Relaxed structures from a DFT study of interstitial H inside the layer in free-standing monolayer 2H-MoTe2

They can include metastable forms and reference structures, such as a clean host or a free molecule. Learned potentials proposed many of the starting structures, and made any amorphous part.

A slab (HMo36Te72, charge +1), relaxed in HSE06:
109
Lattice="21.0747 0 0 -10.5374 18.2512 0 0 0 20" pbc="T T F"
Te -0.004 2.01 8.214
Te 3.515 2.035 8.207
Te 7.025 2.032 8.211
Te 10.534 2.031 8.212
Te 14.043 2.032 8.209
Te 17.552 2.034 8.212
Te -1.759 5.064 8.211
Te 1.752 5.065 8.215
Te 5.268 5.073 8.211
Te 8.778 5.071 8.208
Te 12.289 5.071 8.212
Te 15.8 5.072 8.212
Te -3.518 8.112 8.215
Te -0.004 8.112 8.214
Te 3.511 8.113 8.212
Te 7.022 8.111 8.212
Te 10.533 8.109 8.212
Te 14.045 8.111 8.208
Te 8.776 11.147 8.208
Te 12.29 11.147 8.21
Te -5.279 11.159 8.214
Te -1.762 11.157 8.21
Te 1.755 11.157 8.214
Te 5.271 11.16 8.216
Te -7.047 14.208 8.211
Te -3.523 14.201 8.214
Te -0.003 14.2 8.215
Te 3.516 14.2 8.212
Te 7.038 14.207 8.215
Te 10.533 14.165 8.182
Te -5.265 17.243 8.21
Te -1.757 17.241 8.208
Te 1.752 17.241 8.212
Te 5.258 17.243 8.212
Te -8.757 17.256 8.182
Te 8.75 17.255 8.178
Mo 3.512 0.006 9.999
Mo 7.025 0.003 9.999
Mo 10.532 0.002 10
Mo 14.045 0.007 10.001
Mo 17.56 0.001 10.001
Mo 1.754 3.026 10
Mo 5.266 3.043 10
Mo 8.778 3.047 10
Mo 12.291 3.043 10.001
Mo 15.797 3.042 10.001
Mo 19.315 3.03 10
Mo -0.006 6.078 10
Mo 3.511 6.083 10
Mo 7.025 6.083 10
Mo 10.531 6.083 10
Mo 14.045 6.087 10
Mo 17.559 6.078 10
Mo -1.761 9.13 10
Mo 1.756 9.126 10
Mo 5.269 9.128 10.001
Mo 8.778 9.127 10
Mo 12.291 9.123 9.999
Mo 15.794 9.128 9.999
Mo -3.52 12.172 9.999
Mo -0.006 12.169 10
Mo 3.514 12.175 10.001
Mo 7.037 12.177 10
Mo 10.532 12.165 9.999
Mo 14.031 12.18 9.999
Mo -5.289 15.219 9.999
Mo -1.764 15.218 10
Mo 1.76 15.215 10.001
Mo 5.277 15.218 10.001
Mo 8.809 15.232 10
Mo 12.26 15.229 9.999
H 10.534 16.225 9.999
Mo 10.531 18.216 9.999
Te -0.003 2.01 11.785
Te 3.515 2.034 11.791
Te 7.025 2.032 11.788
Te 10.534 2.031 11.788
Te 14.043 2.032 11.793
Te 17.553 2.034 11.789
Te -1.759 5.064 11.789
Te 1.752 5.064 11.785
Te 5.268 5.072 11.789
Te 8.778 5.071 11.792
Te 12.289 5.071 11.788
Te 15.8 5.072 11.789
Te -3.518 8.112 11.784
Te -0.004 8.112 11.786
Te 3.511 8.112 11.789
Te 7.022 8.111 11.789
Te 10.534 8.11 11.788
Te 14.045 8.111 11.791
Te 8.777 11.148 11.792
Te 12.29 11.148 11.788
Te -5.279 11.16 11.784
Te -1.763 11.157 11.789
Te 1.754 11.157 11.787
Te 5.271 11.159 11.786
Te -7.047 14.208 11.787
Te -3.523 14.201 11.784
Te -0.004 14.2 11.785
Te 3.516 14.2 11.79
Te 7.039 14.207 11.786
Te 10.534 14.165 11.817
Te -5.265 17.243 11.788
Te -1.758 17.241 11.792
Te 1.751 17.241 11.789
Te 5.259 17.243 11.79
Te -8.757 17.256 11.816
Te 8.751 17.255 11.822

A slab (HMo36Te72, net moment 1 μB), relaxed in HSE06:
109
Lattice="21.0747 0 0 -10.5374 18.2512 0 0 0 20" pbc="T T F"
Te 6.913 14.13 8.125
Te -8.678 17.297 8.135
Te 0.022 2.012 8.196
Te 7.051 2.043 8.208
Te 10.554 2.033 8.216
Te 14.064 2.017 8.221
Te 17.575 2.003 8.2
Te 3.545 2.06 8.214
Te -1.753 5.047 8.221
Te 1.758 5.068 8.208
Te 5.281 5.085 8.216
Te 8.794 5.081 8.217
Te 12.302 5.074 8.209
Te 15.809 5.062 8.21
Te -3.521 8.106 8.211
Te -0.013 8.101 8.217
Te 3.496 8.101 8.219
Te 7.02 8.115 8.21
Te 10.535 8.128 8.221
Te 14.045 8.117 8.21
Te -1.771 11.146 8.216
Te 1.729 11.137 8.213
Te 5.231 11.125 8.224
Te -5.286 11.166 8.221
Te 8.756 11.166 8.22
Te 12.278 11.176 8.2
Te -7.028 14.222 8.195
Te -3.513 14.197 8.206
Te -0.017 14.185 8.218
Te 3.47 14.176 8.224
Te -5.225 17.249 8.213
Te -1.736 17.24 8.215
Te 1.757 17.23 8.21
Te 5.267 17.208 8.22
Te 10.506 14.235 8.254
Te 8.801 17.191 8.254
Mo 3.554 0.023 9.993
Mo 7.056 0.018 9.999
Mo 10.555 0.002 10.003
Mo 1.764 3.045 9.996
Mo 12.308 3.049 10.001
Mo 15.831 3.034 9.998
Mo 19.335 2.998 9.995
Mo 5.3 3.059 10
Mo 8.797 3.051 10.002
Mo 0.005 6.071 10.001
Mo 3.507 6.075 10.004
Mo 7.036 6.097 10.004
Mo 10.552 6.091 10.001
Mo 14.053 6.085 9.998
Mo 17.558 6.076 9.998
Mo -1.771 9.116 10.002
Mo 1.738 9.116 10.007
Mo 5.255 9.098 10.007
Mo 8.762 9.135 10.002
Mo 15.798 9.125 9.997
Mo 12.3 9.151 9.997
Mo 3.472 12.144 10.008
Mo -3.521 12.177 10
Mo -0.017 12.155 10.007
Mo 6.976 12.172 10.003
Mo 10.529 12.159 9.996
Mo 14.02 12.202 9.994
Mo 8.542 15.072 9.996
Mo -5.262 15.214 9.995
Mo -1.766 15.208 10.003
Mo 1.726 15.21 10.006
Mo 5.248 15.163 10.002
Mo -8.723 15.325 9.991
H 10.81 16.381 9.991
Mo -10.408 18.244 9.992
Mo 3.511 18.23 10.002
Mo 7.014 18.248 9.996
Te 10.509 14.238 11.733
Te 8.804 17.192 11.734
Te 0.022 2.008 11.793
Te 7.049 2.041 11.793
Te 10.555 2.034 11.788
Te 14.067 2.019 11.779
Te 17.577 2.003 11.792
Te 3.542 2.056 11.78
Te -1.755 5.044 11.774
Te 1.756 5.062 11.793
Te 5.281 5.082 11.789
Te 8.796 5.081 11.788
Te 12.304 5.075 11.791
Te 15.809 5.062 11.785
Te -3.525 8.104 11.788
Te -0.017 8.097 11.79
Te 3.496 8.098 11.794
Te 7.024 8.115 11.799
Te 10.539 8.13 11.779
Te 14.045 8.118 11.785
Te -1.777 11.145 11.79
Te 1.728 11.137 11.802
Te 5.236 11.127 11.788
Te -5.291 11.167 11.773
Te 8.761 11.169 11.78
Te 12.28 11.178 11.792
Te -7.03 14.223 11.792
Te -3.519 14.198 11.792
Te -0.02 14.187 11.793
Te 3.473 14.179 11.788
Te -5.229 17.248 11.779
Te -1.739 17.241 11.789
Te 1.759 17.234 11.798
Te 5.272 17.211 11.78
Te -8.679 17.296 11.85
Te 6.919 14.134 11.875

A slab (HMo36Te72, charge -1, net moment 2 μB), relaxed in HSE06:
109
Lattice="21.0747 0 0 -10.5374 18.2512 0 0 0 20" pbc="T T F"
Te -6.921 14.154 8.125
Te 8.615 17.258 8.098
Te -0.007 2.009 8.243
Te 3.505 2.014 8.227
Te 7.021 2.008 8.223
Te 10.526 2.033 8.214
Te 14.022 2.04 8.207
Te 17.529 2.043 8.219
Te -1.754 5.065 8.209
Te 1.757 5.092 8.185
Te 5.263 5.068 8.219
Te 8.771 5.075 8.213
Te 12.281 5.084 8.214
Te 15.797 5.081 8.219
Te -3.5 8.105 8.211
Te 0.01 8.107 8.218
Te 3.523 8.116 8.211
Te 7.03 8.123 8.211
Te 10.538 8.135 8.223
Te 14.051 8.121 8.207
Te -5.238 11.134 8.217
Te -1.732 11.14 8.203
Te 1.768 11.148 8.209
Te 5.279 11.165 8.222
Te 8.791 11.182 8.205
Te 12.315 11.183 8.225
Te -3.471 14.177 8.224
Te 0.018 14.181 8.209
Te 3.503 14.191 8.205
Te 7.003 14.207 8.198
Te -5.216 17.194 8.171
Te -1.74 17.225 8.202
Te 1.733 17.233 8.208
Te 5.201 17.24 8.218
Te 10.556 14.253 8.265
Te -8.81 17.248 8.318
Mo 13.999 0.014 9.999
Mo 17.495 -0.002 10
Mo 5.273 3.041 9.999
Mo 8.776 3.045 9.999
Mo 15.771 3.049 9.999
Mo 1.768 3.118 9.999
Mo 12.28 3.053 9.999
Mo 19.287 3.055 9.999
Mo -3.503 6.085 9.999
Mo 0.006 6.076 9.999
Mo 3.499 6.094 9.999
Mo 7.023 6.098 9.999
Mo 10.526 6.096 9.999
Mo 14.038 6.102 9.999
Mo -5.258 9.106 9.999
Mo -1.746 9.125 9.999
Mo 1.771 9.128 9.999
Mo 5.278 9.13 9.999
Mo 12.312 9.143 9.999
Mo 8.773 9.157 9.999
Mo -3.472 12.139 9.999
Mo -6.971 12.186 10
Mo 0.014 12.154 9.999
Mo 3.51 12.175 9.999
Mo 7.04 12.195 10
Mo 10.536 12.17 10
Mo -8.547 15.074 10
Mo -5.241 15.181 10
Mo -1.715 15.207 9.999
Mo 1.76 15.204 9.999
Mo 5.241 15.203 10
Mo 8.682 15.312 10
H 10.198 16.32 10
Mo -6.868 18.215 10
Mo -3.488 18.206 9.999
Mo -0.007 18.249 9.999
Mo 10.247 18.189 10
Te 10.556 14.253 11.735
Te -8.81 17.248 11.682
Te -0.007 2.01 11.756
Te 3.505 2.015 11.772
Te 7.021 2.009 11.775
Te 10.525 2.033 11.784
Te 14.022 2.04 11.791
Te 17.529 2.044 11.78
Te -1.754 5.065 11.79
Te 1.757 5.092 11.813
Te 5.264 5.068 11.778
Te 8.771 5.075 11.784
Te 12.281 5.084 11.783
Te 15.797 5.082 11.779
Te -3.5 8.104 11.787
Te 0.01 8.107 11.78
Te 3.523 8.116 11.787
Te 7.03 8.123 11.787
Te 10.538 8.135 11.776
Te 14.052 8.12 11.792
Te -5.237 11.134 11.782
Te -1.731 11.139 11.795
Te 1.767 11.147 11.789
Te 5.279 11.164 11.777
Te 8.791 11.181 11.795
Te 12.315 11.182 11.775
Te -3.47 14.177 11.775
Te 0.018 14.181 11.79
Te 3.503 14.191 11.794
Te 7.003 14.207 11.802
Te -5.216 17.194 11.828
Te -1.739 17.226 11.796
Te 1.733 17.234 11.791
Te 5.2 17.24 11.782
Te -6.92 14.154 11.875
Te 8.615 17.259 11.902

A slab (HMo36Te72, charge -2, net moment 1 μB), relaxed in HSE06:
109
Lattice="21.0747 0 0 -10.5374 18.2512 0 0 0 20" pbc="T T F"
Te 0 2.089 8.132
Te -6.915 14.145 8.118
Te 6.915 14.145 8.118
Te 3.504 2.031 8.217
Te 7.02 2.031 8.226
Te 10.538 2.04 8.212
Te 14.055 2.031 8.226
Te 17.571 2.031 8.217
Te -1.758 5.073 8.22
Te 1.758 5.073 8.22
Te 5.269 5.075 8.207
Te 8.783 5.088 8.219
Te 12.293 5.088 8.219
Te 15.807 5.076 8.207
Te -3.499 8.104 8.212
Te 0.001 8.103 8.203
Te 3.5 8.104 8.212
Te 7.018 8.121 8.213
Te 14.058 8.122 8.213
Te 10.538 8.152 8.219
Te -5.216 11.129 8.198
Te -1.737 11.137 8.205
Te 1.737 11.137 8.205
Te 5.217 11.128 8.198
Te 8.742 11.196 8.241
Te 12.334 11.196 8.241
Te -3.482 14.184 8.229
Te 0 14.185 8.204
Te 3.482 14.184 8.229
Te -5.255 17.228 8.21
Te -1.747 17.239 8.212
Te 1.747 17.239 8.212
Te 5.255 17.228 8.211
Te 10.537 14.253 8.281
Te -8.771 17.208 8.281
Te 8.77 17.208 8.281
Mo 3.565 0.018 10
Mo 10.538 0.012 9.999
Mo 17.509 0.018 10
Mo 0 0.195 10.001
Mo -1.729 3.045 10
Mo 1.729 3.045 10
Mo 5.257 3.061 9.999
Mo 8.786 3.053 9.999
Mo 12.289 3.053 9.999
Mo 15.818 3.062 9.999
Mo 0 6.094 9.999
Mo 3.519 6.084 9.999
Mo 7.014 6.09 9.999
Mo 10.538 6.111 9.999
Mo 14.061 6.09 9.999
Mo 17.557 6.085 9.999
Mo -5.245 9.117 9.999
Mo -1.739 9.116 9.999
Mo 1.74 9.116 9.999
Mo 5.247 9.116 9.999
Mo 8.759 9.134 9.999
Mo 12.317 9.134 9.999
Mo -3.474 12.133 9.999
Mo 3.475 12.132 9.999
Mo -6.895 12.195 9.999
Mo 0 12.158 9.999
Mo 6.894 12.195 10
Mo 10.538 12.164 10
Mo -8.536 15.053 10.001
Mo 8.535 15.052 10.001
Mo -5.256 15.191 10
Mo -1.726 15.211 9.999
Mo 1.726 15.211 9.999
Mo 5.256 15.191 10
H 10.538 16.799 10.003
Mo -3.501 18.238 9.999
Mo 3.501 18.238 9.999
Te 10.537 14.252 11.721
Te -8.77 17.208 11.721
Te 8.769 17.208 11.721
Te 3.504 2.031 11.782
Te 7.021 2.031 11.773
Te 10.538 2.04 11.786
Te 14.055 2.031 11.773
Te 17.57 2.031 11.782
Te -1.758 5.074 11.779
Te 1.759 5.074 11.779
Te 5.269 5.076 11.792
Te 8.783 5.088 11.779
Te 12.293 5.088 11.78
Te 15.807 5.076 11.792
Te -3.499 8.105 11.786
Te 0 8.104 11.795
Te 3.5 8.104 11.786
Te 7.018 8.121 11.785
Te 14.058 8.122 11.785
Te 10.538 8.151 11.779
Te -5.216 11.128 11.8
Te -1.737 11.137 11.793
Te 1.737 11.136 11.793
Te 5.216 11.128 11.801
Te 8.741 11.195 11.757
Te 12.334 11.195 11.758
Te -3.482 14.184 11.769
Te 0 14.185 11.794
Te 3.482 14.183 11.769
Te -5.255 17.228 11.789
Te -1.747 17.239 11.787
Te 1.747 17.239 11.787
Te 5.254 17.228 11.789
Te 0 2.091 11.869
Te -6.914 14.145 11.882
Te 6.914 14.144 11.882

A slab (HMo36Te72, charge +1), relaxed in rev-vdW-DF2:
109
Lattice="21.2289 0 0 -10.6145 18.3848 0 0 0 20" pbc="T T F"
Te 0.001 2.021 8.194
Te 3.547 2.047 8.187
Te 7.082 2.046 8.186
Te 10.615 2.044 8.187
Te 14.149 2.045 8.186
Te 17.683 2.047 8.186
Te -1.768 5.099 8.19
Te 1.769 5.099 8.19
Te 5.311 5.108 8.187
Te 8.847 5.106 8.187
Te 12.383 5.106 8.187
Te 15.919 5.107 8.187
Te -3.54 8.17 8.19
Te 0.001 8.168 8.19
Te 3.541 8.17 8.191
Te 7.078 8.168 8.187
Te 10.615 8.166 8.186
Te 14.152 8.168 8.187
Te -5.313 11.24 8.189
Te -1.771 11.237 8.19
Te 1.772 11.237 8.19
Te 5.315 11.24 8.19
Te 8.846 11.226 8.187
Te 12.384 11.226 8.186
Te -7.095 14.31 8.194
Te -3.545 14.303 8.19
Te 0.001 14.302 8.19
Te 3.546 14.303 8.191
Te 7.096 14.31 8.194
Te 10.615 14.265 8.156
Te -8.816 17.38 8.156
Te -5.299 17.368 8.186
Te -1.767 17.366 8.188
Te 1.768 17.366 8.187
Te 5.3 17.368 8.187
Te 8.816 17.381 8.157
Mo 3.542 0.001 10
Mo 7.079 0.005 9.999
Mo 10.615 0.003 9.999
Mo 14.151 0.004 10
Mo 17.688 0.002 10
Mo 1.772 3.048 9.999
Mo 19.457 3.047 9.999
Mo 5.313 3.064 9.999
Mo 8.847 3.064 9.999
Mo 12.383 3.065 9.999
Mo 15.917 3.064 9.999
Mo 0.001 6.121 9.999
Mo 3.541 6.122 9.999
Mo 7.079 6.127 10
Mo 10.616 6.127 9.999
Mo 14.151 6.127 9.999
Mo 17.689 6.122 9.999
Mo -1.77 9.191 9.999
Mo 1.771 9.192 10
Mo 5.315 9.195 10
Mo 8.849 9.187 10
Mo 12.381 9.188 9.999
Mo 15.916 9.194 9.999
Mo -3.545 12.261 9.999
Mo 0.001 12.259 10
Mo 3.546 12.26 10
Mo 7.092 12.262 10
Mo 10.615 12.253 10
Mo 14.138 12.262 9.999
Mo -5.319 15.332 9.999
Mo -1.773 15.325 9.999
Mo 1.774 15.325 10
Mo 5.321 15.332 10
Mo 8.883 15.342 10
Mo 12.346 15.342 10
H 10.614 16.342 10
Mo 10.615 18.342 10
Te 0.001 2.021 11.805
Te 3.547 2.048 11.812
Te 7.082 2.046 11.813
Te 10.615 2.044 11.812
Te 14.148 2.046 11.812
Te 17.683 2.048 11.813
Te -1.768 5.099 11.808
Te 1.769 5.099 11.809
Te 5.311 5.107 11.812
Te 8.847 5.106 11.811
Te 12.383 5.106 11.812
Te 15.919 5.108 11.811
Te -3.54 8.17 11.808
Te 0 8.168 11.809
Te 3.541 8.17 11.808
Te 7.078 8.168 11.812
Te 10.615 8.165 11.813
Te 14.152 8.168 11.811
Te -5.313 11.239 11.809
Te -1.771 11.237 11.808
Te 1.772 11.237 11.809
Te 5.314 11.239 11.81
Te 8.846 11.225 11.813
Te 12.384 11.225 11.813
Te -7.095 14.31 11.805
Te -3.545 14.303 11.809
Te 0 14.302 11.809
Te 3.546 14.303 11.809
Te 7.096 14.31 11.806
Te 10.615 14.265 11.844
Te -8.816 17.38 11.843
Te -5.298 17.368 11.813
Te -1.767 17.366 11.811
Te 1.768 17.366 11.812
Te 5.299 17.368 11.813
Te 8.816 17.381 11.843

A slab (HMo36Te72, net moment 1 μB), relaxed in rev-vdW-DF2:
109
Lattice="21.2289 0 0 -10.6145 18.3848 0 0 0 20" pbc="T T F"
Te -6.997 14.254 8.109
Te 8.75 17.418 8.12
Te -0.02 2.026 8.183
Te 3.523 2.023 8.185
Te 7.06 2.036 8.198
Te 10.596 2.05 8.193
Te 14.128 2.057 8.186
Te 17.66 2.069 8.194
Te -1.772 5.102 8.188
Te 1.765 5.09 8.199
Te 5.302 5.102 8.192
Te 8.834 5.113 8.189
Te 12.368 5.119 8.193
Te 15.908 5.121 8.191
Te -3.527 8.165 8.19
Te 0.01 8.163 8.192
Te 3.545 8.168 8.192
Te 7.078 8.178 8.193
Te 10.612 8.188 8.198
Te 14.152 8.177 8.185
Te -5.285 11.219 8.197
Te -1.75 11.225 8.184
Te 1.781 11.232 8.194
Te 5.32 11.248 8.2
Te 12.4 11.25 8.195
Te 8.855 11.258 8.186
Te -3.513 14.289 8.197
Te 0.011 14.294 8.192
Te 3.541 14.304 8.19
Te 7.082 14.325 8.185
Te 10.638 14.334 8.225
Te -8.864 17.325 8.225
Te -5.312 17.342 8.195
Te -1.775 17.361 8.186
Te 1.75 17.368 8.193
Te 5.268 17.377 8.195
Mo 10.596 0.004 10.002
Mo 14.123 0.02 10.002
Mo 17.654 0.021 10.001
Mo 1.752 3.032 10.001
Mo 5.284 3.058 10.001
Mo 8.829 3.072 10.002
Mo 12.367 3.074 10.002
Mo 15.89 3.08 10.001
Mo 19.45 3.062 10.001
Mo -3.537 6.124 10
Mo -0.005 6.119 10.001
Mo 3.538 6.123 10.002
Mo 7.07 6.132 10.002
Mo 10.6 6.138 10.002
Mo 14.14 6.142 10.001
Mo -1.757 9.188 10.001
Mo 1.779 9.187 10.002
Mo 5.312 9.196 10.003
Mo 8.839 9.215 10.002
Mo 12.396 9.204 10.001
Mo 15.929 9.174 10
Mo -3.509 12.24 10
Mo 0.01 12.249 10.002
Mo -7.043 12.277 10
Mo 3.544 12.266 10.003
Mo 7.096 12.287 10.003
Mo 10.623 12.254 10.001
Mo -8.648 15.206 10.001
Mo -5.309 15.282 10
Mo -1.75 15.324 10.001
Mo 1.774 15.323 10.003
Mo 5.304 15.331 10.003
Mo 8.802 15.427 10.002
H 10.372 16.482 9.999
Mo -7.07 18.379 10
Mo -3.542 18.369 10.001
Mo 10.5 18.371 10.001
Te -0.019 2.025 11.818
Te 3.523 2.022 11.816
Te 7.06 2.036 11.805
Te 10.596 2.05 11.81
Te 14.128 2.058 11.817
Te 17.66 2.07 11.808
Te -1.773 5.102 11.814
Te 1.764 5.089 11.804
Te 5.302 5.101 11.812
Te 8.835 5.113 11.814
Te 12.369 5.119 11.81
Te 15.908 5.121 11.81
Te -3.528 8.165 11.811
Te 0.009 8.163 11.811
Te 3.545 8.167 11.813
Te 7.079 8.178 11.812
Te 10.613 8.189 11.805
Te 14.152 8.178 11.816
Te -5.285 11.219 11.803
Te -1.751 11.224 11.818
Te 1.78 11.231 11.812
Te 5.32 11.248 11.806
Te 8.856 11.258 11.817
Te 12.401 11.25 11.806
Te -3.514 14.288 11.804
Te 0.01 14.294 11.812
Te 3.541 14.305 11.816
Te 7.083 14.325 11.819
Te 10.639 14.334 11.777
Te -8.863 17.325 11.776
Te -5.312 17.341 11.806
Te -1.776 17.361 11.817
Te 1.75 17.369 11.811
Te 5.269 17.378 11.809
Te -6.997 14.253 11.891
Te 8.751 17.418 11.882

A slab (HMo36Te72, charge -1, net moment 2 μB), relaxed in r2SCAN+rVV10:
109
Lattice="21.2375 0 0 -10.6187 18.3922 0 0 0 20" pbc="T T F"
Te -6.989 14.268 8.123
Te 8.683 17.392 8.086
Te 0.003 2.014 8.241
Te 3.539 2.034 8.201
Te 7.074 2.028 8.217
Te 10.605 2.048 8.209
Te 14.131 2.054 8.201
Te 17.668 2.056 8.213
Te -1.767 5.097 8.202
Te 1.772 5.117 8.19
Te 5.304 5.108 8.215
Te 8.84 5.116 8.205
Te 12.376 5.123 8.21
Te 15.92 5.117 8.212
Te -3.528 8.164 8.206
Te 0.008 8.164 8.213
Te 3.547 8.178 8.203
Te 7.082 8.186 8.207
Te 10.618 8.197 8.215
Te 14.159 8.183 8.202
Te -5.284 11.222 8.21
Te -1.751 11.226 8.198
Te 1.776 11.234 8.204
Te 5.315 11.25 8.212
Te 8.857 11.269 8.201
Te 12.406 11.267 8.218
Te -3.509 14.292 8.218
Te 0.01 14.292 8.203
Te 3.527 14.302 8.199
Te 7.059 14.318 8.196
Te 10.634 14.359 8.247
Te -5.279 17.34 8.18
Te -1.763 17.361 8.196
Te 1.743 17.367 8.203
Te 5.242 17.374 8.21
Te -8.88 17.38 8.301
Mo 3.66 0.004 10
Mo 14.107 0.014 10
Mo 1.809 3.109 10
Mo 5.306 3.059 10
Mo 8.842 3.073 10
Mo 12.375 3.075 10
Mo 15.895 3.07 10
Mo 19.444 3.07 10
Mo -3.531 6.126 10
Mo 0.004 6.116 10
Mo 3.525 6.143 10
Mo 7.08 6.142 10
Mo 10.605 6.143 10
Mo 14.149 6.146 10
Mo -5.3 9.178 10
Mo -1.762 9.193 10
Mo 1.782 9.196 10
Mo 5.312 9.202 10
Mo 8.843 9.226 10
Mo 12.403 9.212 10
Mo -3.507 12.237 10
Mo 0.007 12.249 10
Mo -7.032 12.283 10
Mo 3.536 12.268 10
Mo 7.088 12.285 10
Mo 10.618 12.27 10
Mo -8.635 15.2 10
Mo -5.298 15.303 10
Mo -1.739 15.326 10
Mo 1.768 15.321 10
Mo 5.28 15.324 10
Mo 8.76 15.435 10
H 10.285 16.446 10
Mo 10.332 18.318 10
Mo -3.524 18.353 10
Mo -0.013 18.389 10
Mo 7.017 18.385 10
Te -8.88 17.38 11.7
Te 0.003 2.014 11.759
Te 3.539 2.035 11.799
Te 7.074 2.028 11.783
Te 10.604 2.048 11.791
Te 14.131 2.054 11.8
Te 17.668 2.056 11.788
Te -1.767 5.097 11.798
Te 1.772 5.117 11.81
Te 5.304 5.108 11.785
Te 8.839 5.116 11.796
Te 12.376 5.123 11.791
Te 15.92 5.117 11.788
Te -3.528 8.164 11.795
Te 0.008 8.165 11.787
Te 3.547 8.178 11.797
Te 7.082 8.186 11.793
Te 10.618 8.197 11.786
Te 14.159 8.183 11.799
Te -5.284 11.222 11.79
Te -1.751 11.226 11.803
Te 1.777 11.234 11.795
Te 5.314 11.25 11.787
Te 8.857 11.269 11.799
Te 12.406 11.267 11.783
Te -3.509 14.292 11.782
Te 0.01 14.292 11.797
Te 3.527 14.301 11.801
Te 7.059 14.318 11.804
Te 10.634 14.359 11.753
Te -5.279 17.34 11.82
Te -1.763 17.361 11.804
Te 1.743 17.367 11.797
Te 5.242 17.374 11.79
Te -6.989 14.268 11.878
Te 8.683 17.392 11.914

A slab (HMo36Te72, charge -1, net moment 2 μB), relaxed in rev-vdW-DF2:
109
Lattice="21.2289 0 0 -10.6145 18.3848 0 0 0 20" pbc="T T F"
Te 0 2.074 8.136
Te -7.015 14.27 8.119
Te 7.014 14.269 8.117
Te 3.534 2.044 8.194
Te 7.072 2.041 8.197
Te 10.614 2.047 8.195
Te 14.156 2.041 8.197
Te 17.695 2.044 8.194
Te -1.77 5.107 8.197
Te 1.771 5.107 8.197
Te 5.309 5.111 8.191
Te 8.846 5.114 8.193
Te 12.382 5.114 8.193
Te 15.92 5.111 8.192
Te -3.534 8.169 8.188
Te 0 8.169 8.189
Te 3.534 8.169 8.188
Te 7.076 8.178 8.19
Te 10.615 8.192 8.199
Te 14.153 8.178 8.19
Te -5.298 11.228 8.2
Te -1.763 11.227 8.187
Te 1.763 11.227 8.187
Te 5.298 11.228 8.199
Te 8.841 11.259 8.194
Te 12.388 11.259 8.194
Te -3.522 14.293 8.197
Te 0 14.29 8.189
Te 3.522 14.293 8.197
Te 10.615 14.355 8.24
Te -8.828 17.359 8.207
Te -5.299 17.351 8.197
Te -1.764 17.361 8.19
Te 1.764 17.362 8.189
Te 5.299 17.352 8.196
Te 8.828 17.358 8.209
Mo 3.566 0.011 10.001
Mo 10.614 0 10.001
Mo 17.662 0.011 10
Mo 0.001 0.115 10
Mo -1.748 3.059 10
Mo 1.747 3.059 10
Mo 5.303 3.072 10.001
Mo 8.843 3.069 10.001
Mo 12.385 3.069 10.001
Mo 15.925 3.072 10.001
Mo -3.542 6.133 10.001
Mo 0 6.134 10
Mo 3.542 6.133 10
Mo 7.077 6.135 10
Mo 10.614 6.138 10.001
Mo 14.151 6.135 10.001
Mo -5.3 9.181 10.001
Mo -1.766 9.189 10.001
Mo 1.767 9.189 10
Mo 5.3 9.181 10
Mo 8.833 9.21 10
Mo 12.396 9.21 10.001
Mo -3.519 12.246 10.001
Mo 0.001 12.247 10.001
Mo 3.52 12.246 10
Mo -7.056 12.286 10.001
Mo 7.056 12.287 10
Mo 10.615 12.252 10
Mo -8.666 15.242 10.001
Mo 8.665 15.239 10
Mo -5.309 15.289 10.001
Mo -1.754 15.32 10.001
Mo 1.754 15.32 10.001
Mo 5.31 15.289 10
H 10.615 16.76 9.999
Mo -3.529 18.376 10.001
Mo 3.528 18.376 10
Te 3.534 2.044 11.806
Te 7.072 2.041 11.805
Te 10.614 2.047 11.807
Te 14.156 2.041 11.805
Te 17.695 2.044 11.807
Te -1.77 5.107 11.804
Te 1.771 5.107 11.804
Te 5.309 5.111 11.81
Te 8.846 5.114 11.808
Te 12.382 5.114 11.809
Te 15.92 5.111 11.81
Te -3.533 8.169 11.813
Te 0 8.169 11.812
Te 3.534 8.169 11.813
Te 7.076 8.178 11.811
Te 10.614 8.192 11.802
Te 14.153 8.178 11.811
Te -5.298 11.228 11.802
Te -1.763 11.227 11.814
Te 1.764 11.227 11.814
Te 5.299 11.228 11.801
Te 8.841 11.259 11.806
Te 12.388 11.259 11.807
Te -3.522 14.293 11.805
Te 0 14.29 11.813
Te 3.523 14.293 11.804
Te 10.614 14.355 11.76
Te -8.828 17.359 11.793
Te -5.299 17.351 11.805
Te -1.764 17.362 11.812
Te 1.764 17.362 11.812
Te 5.299 17.351 11.805
Te 8.828 17.357 11.792
Te 0 2.074 11.865
Te -7.015 14.27 11.883
Te 7.014 14.269 11.883
